Relaxed structures: I-42d AgAlS2(101) on P63/mmc BN(0001)

2 cells of AgAlS2(101) on 12 of BN(0001), with [11-1] along [5-4-10]; the film is strained by +1.7% and −4.7% in the plane and +2.1% along its normal. The learned potential PET-MAD placed the film on the substrate, for up to three pairs of terminations. DFT then relaxed up to 6 Å on each side of the interface, with the rest of the substrate held and the rest of the film rigid, and the same atoms of each slab alone.

The strained slab of I-42d AgAlS2(101) alone (16 Ag, 16 Al and 32 S atoms), relaxed in r2SCAN+rVV10:
64
Lattice="-1.2511 6.5011 0 -10.0092 0 0 0 0 33.6" pbc="T T F"
S -9.551 2.021 7.277
S -5.171 5.272 7.277
Ag -3.345 1.012 7.703
Ag -8.976 4.262 7.703
Ag -7.382 2.001 8.486
Ag -3.003 5.252 8.486
S -2.559 2.789 9.05
S -8.19 6.039 9.049
Al -0.416 2.043 9.313
Al -6.046 5.294 9.312
S -5.984 3.172 10.141
S -1.605 6.423 10.142
Al -3.99 2.303 10.73
Al -9.621 5.554 10.73
S -4.113 0.089 11.066
S -9.743 3.34 11.066
Ag -7.568 2.528 12.061
Ag -3.191 5.779 12.061
S -7.656 0.059 12.617
S -3.277 3.31 12.617
Ag -0.888 2.727 13.25
Ag -6.518 5.978 13.25
S -0.925 0.346 14.117
S -6.556 3.597 14.117
Al -4.44 2.985 14.521
Al -10.07 6.236 14.521
S -4.332 0.829 15.173
S -9.963 4.079 15.173
Al -7.976 3.248 15.82
Al -3.597 6.499 15.82
S -8.068 1.034 16.194
S -3.689 4.284 16.194
Ag -5.854 0.218 17.118
Ag -1.475 3.469 17.118
S -1.655 1.012 17.711
S -7.285 4.262 17.711
Ag -9.275 0.428 18.344
Ag -4.896 3.679 18.344
S -4.934 1.298 19.211
S -10.564 4.549 19.211
Al -2.818 0.687 19.615
Al -8.448 3.937 19.615
S -8.341 1.781 20.267
S -3.962 5.031 20.267
Al -6.354 0.95 20.914
Al -1.975 4.2 20.914
S -2.067 1.986 21.287
S -7.697 5.236 21.287
Ag -9.893 1.106 22.218
Ag -5.514 4.356 22.218
S -5.64 1.917 22.817
S -1.261 5.168 22.817
Ag -3.165 1.607 23.527
Ag -8.795 4.858 23.527
S -8.912 2.394 24.156
S -4.533 5.644 24.156
Al -6.818 1.668 24.759
Al -2.439 4.918 24.759
Al -0.643 1.652 25.291
Al -6.273 4.903 25.291
S -2.465 2.831 25.599
S -8.095 6.082 25.599
S -6.076 3.026 26.333
S -1.697 6.277 26.333

The interface (16 Ag, 16 Al, 72 B, 72 N and 32 S atoms), relaxed in r2SCAN+rVV10:
208
Lattice="-1.2511 6.5011 0 -10.0092 0 0 0 0 51.84" pbc="T T F"
N -8.742 0.723 6.51
N -6.239 0.723 6.51
N -3.737 0.723 6.51
N -1.235 0.723 6.51
B -9.992 1.445 6.51
B -7.49 1.445 6.51
B -4.988 1.445 6.51
B -2.486 1.445 6.51
N -9.993 2.89 6.51
N -7.49 2.89 6.51
N -4.988 2.89 6.51
N -2.486 2.89 6.51
B -8.741 3.612 6.51
B -6.239 3.612 6.51
B -3.737 3.612 6.51
B -1.234 3.612 6.51
N -8.742 5.057 6.51
N -6.239 5.057 6.51
N -3.737 5.057 6.51
N -1.235 5.057 6.51
B -9.992 5.779 6.51
B -7.49 5.779 6.51
B -4.988 5.779 6.51
B -2.486 5.779 6.51
B -8.768 0.713 9.833
B -6.265 0.713 9.833
B -3.763 0.713 9.833
B -1.261 0.713 9.833
N -10.019 1.436 9.833
N -7.517 1.436 9.833
N -5.014 1.436 9.833
N -2.512 1.436 9.833
B -10.019 2.88 9.833
B -7.516 2.88 9.833
B -5.014 2.88 9.833
B -2.512 2.88 9.833
N -8.768 3.603 9.833
N -6.266 3.603 9.833
N -3.763 3.603 9.833
N -1.261 3.603 9.833
B -8.768 5.047 9.833
B -6.265 5.047 9.833
B -3.763 5.047 9.833
B -1.261 5.047 9.833
N -10.019 5.77 9.833
N -7.517 5.77 9.833
N -5.014 5.77 9.833
N -2.512 5.77 9.833
N -8.758 0.722 13.202
N -6.256 0.722 13.202
N -3.753 0.722 13.202
N -1.251 0.722 13.202
B -10.009 1.445 13.202
B -7.507 1.445 13.202
B -5.005 1.445 13.202
B -2.502 1.445 13.202
N -10.009 2.889 13.202
N -7.507 2.889 13.202
N -5.005 2.889 13.202
N -2.502 2.889 13.202
B -8.758 3.612 13.202
B -6.256 3.612 13.202
B -3.753 3.612 13.202
B -1.251 3.612 13.202
N -8.758 5.056 13.202
N -6.256 5.056 13.202
N -3.753 5.056 13.202
N -1.251 5.056 13.202
B -10.009 5.779 13.202
B -7.507 5.779 13.202
B -5.005 5.779 13.202
B -2.502 5.779 13.202
B -8.758 0.722 16.437
B -6.256 0.722 16.437
B -3.753 0.722 16.437
B -1.251 0.722 16.437
N -10.009 1.445 16.437
N -7.507 1.445 16.437
N -5.005 1.445 16.437
N -2.502 1.445 16.437
B -10.009 2.889 16.437
B -7.507 2.889 16.437
B -5.005 2.889 16.437
B -2.502 2.889 16.437
N -8.758 3.612 16.437
N -6.256 3.612 16.437
N -3.753 3.612 16.437
N -1.251 3.612 16.437
B -8.758 5.056 16.437
B -6.256 5.056 16.437
B -3.753 5.056 16.437
B -1.251 5.056 16.437
N -10.009 5.779 16.437
N -7.507 5.779 16.437
N -5.005 5.779 16.437
N -2.502 5.779 16.437
N -8.751 0.725 19.765
N -6.249 0.728 19.766
N -3.747 0.727 19.766
N -1.244 0.728 19.763
B -10.001 1.45 19.764
B -7.501 1.449 19.767
B -4.998 1.45 19.765
B -2.495 1.449 19.764
N -10.001 2.894 19.766
N -7.5 2.893 19.766
N -4.996 2.895 19.765
N -2.495 2.893 19.765
B -8.75 3.617 19.765
B -6.248 3.615 19.765
B -3.745 3.617 19.764
B -1.244 3.616 19.764
N -8.749 5.062 19.768
N -6.248 5.06 19.765
N -3.746 5.062 19.763
N -1.244 5.06 19.764
B -10.002 5.782 19.765
B -7.498 5.784 19.766
B -4.997 5.783 19.764
B -2.494 5.784 19.764
N -2.503 5.789 23.018
B -8.759 0.734 23.077
B -6.258 0.734 23.086
B -3.753 0.732 23.087
B -1.252 0.731 23.067
N -10.01 1.454 23.08
N -7.508 1.454 23.056
N -5.004 1.455 23.092
N -2.502 1.456 23.099
B -10.01 2.898 23.091
B -7.506 2.899 23.078
B -5.006 2.901 23.081
B -2.502 2.901 23.092
N -8.758 3.621 23.102
N -6.256 3.623 23.071
N -3.754 3.622 23.087
N -1.25 3.623 23.085
B -8.757 5.066 23.1
B -6.256 5.067 23.089
B -3.753 5.067 23.06
B -1.254 5.067 23.063
N -10.01 5.788 23.098
N -7.508 5.79 23.102
N -5.005 5.789 23.08
S -6.513 2.249 26.246
S -2.137 5.49 26.245
S -9.974 2.555 26.969
S -5.595 5.808 26.97
Al -4.763 1.451 27.202
Al -10.393 4.699 27.201
Al -8.009 1.868 27.82
Al -3.632 5.117 27.822
S -3.574 2.882 28.379
S -9.205 6.134 28.374
Ag -1.241 2.056 29.083
Ag -6.875 5.305 29.082
S -7.401 2.9 29.759
S -3.021 6.15 29.758
Ag -5.008 2.335 30.384
Ag -10.635 5.586 30.381
S -0.642 3.199 31.265
S -6.272 6.448 31.264
Al -8.537 2.588 31.672
Al -4.158 5.839 31.672
S -8.429 0.431 32.324
S -4.05 3.682 32.324
Al -2.064 2.851 32.971
Al -7.694 6.101 32.971
S -2.155 0.637 33.344
S -7.785 3.887 33.344
Ag -5.572 3.072 34.269
Ag -11.202 6.322 34.269
S -5.752 0.614 34.862
S -1.373 3.865 34.862
Ag -3.363 0.031 35.495
Ag -8.993 3.282 35.495
S -9.03 0.901 36.361
S -4.651 4.152 36.361
Al -6.915 0.29 36.766
Al -2.536 3.54 36.766
S -2.428 1.383 37.417
S -8.058 4.634 37.417
Al -0.442 0.552 38.064
Al -6.072 3.803 38.064
S -6.163 1.589 38.438
S -1.784 4.839 38.438
Ag -3.95 0.773 39.363
Ag -9.58 4.024 39.363
S -9.76 1.566 39.956
S -5.381 4.817 39.956
Ag -7.351 0.98 40.575
Ag -2.972 4.23 40.575
S -3.052 1.871 41.471
S -8.682 5.122 41.471
Al -0.933 1.251 41.843
Al -6.563 4.502 41.843
S -6.435 2.342 42.503
S -2.056 5.592 42.503
Al -4.434 1.575 43.264
Al -10.065 4.826 43.264
S -10.007 2.538 43.456
S -5.628 5.789 43.456
Ag -7.949 1.189 44.127
Ag -3.57 4.44 44.127
Ag -1.886 2.237 44.831
Ag -7.516 5.487 44.831
S -4.174 2.364 45.323
S -9.805 5.615 45.323

The strained slab of I-42d AgAlS2(101) alone (16 Ag, 16 Al and 32 S atoms), relaxed in r2SCAN+rVV10:
64
Lattice="-1.2511 6.5011 0 -10.0092 0 0 0 0 33.6" pbc="T T F"
S -6.556 2.223 7.234
S -2.178 5.473 7.234
S -10.015 2.568 8.046
S -5.635 5.819 8.047
Al -4.816 1.46 8.242
Al -10.447 4.711 8.241
Al -8.034 1.881 8.84
Al -3.655 5.131 8.841
S -3.618 2.895 9.4
S -9.249 6.146 9.399
Ag -1.307 2.06 10.144
Ag -6.938 5.311 10.144
S -7.404 2.89 10.786
S -3.025 6.14 10.785
Ag -5.014 2.319 11.422
Ag -10.644 5.569 11.422
S -0.635 3.188 12.305
S -6.266 6.438 12.305
Al -8.53 2.57 12.705
Al -4.151 5.82 12.705
S -8.422 0.413 13.357
S -4.043 3.664 13.357
Al -2.057 2.833 14.004
Al -7.687 6.083 14.004
S -2.148 0.618 14.377
S -7.779 3.869 14.377
Ag -5.565 3.053 15.302
Ag -11.195 6.304 15.302
S -5.745 0.596 15.895
S -1.366 3.847 15.895
Ag -3.356 0.013 16.528
Ag -8.986 3.264 16.528
S -9.024 0.883 17.394
S -4.644 4.133 17.394
Al -6.908 0.271 17.799
Al -2.529 3.522 17.799
S -2.421 1.365 18.451
S -8.051 4.616 18.451
Al -0.435 0.534 19.098
Al -6.065 3.785 19.098
S -6.157 1.57 19.471
S -1.778 4.821 19.471
Ag -3.943 0.755 20.396
Ag -9.573 4.005 20.396
S -9.753 1.548 20.989
S -5.374 4.799 20.989
Ag -7.344 0.961 21.608
Ag -2.965 4.212 21.608
S -3.045 1.853 22.504
S -8.675 5.103 22.504
Al -0.926 1.233 22.876
Al -6.556 4.483 22.876
S -6.428 2.324 23.536
S -2.049 5.574 23.536
Al -4.428 1.557 24.297
Al -10.058 4.808 24.297
S -10.001 2.52 24.489
S -5.622 5.771 24.489
Ag -7.942 1.171 25.16
Ag -3.563 4.422 25.16
Ag -1.879 2.218 25.864
Ag -7.51 5.469 25.864
S -4.168 2.346 26.356
S -9.798 5.596 26.356
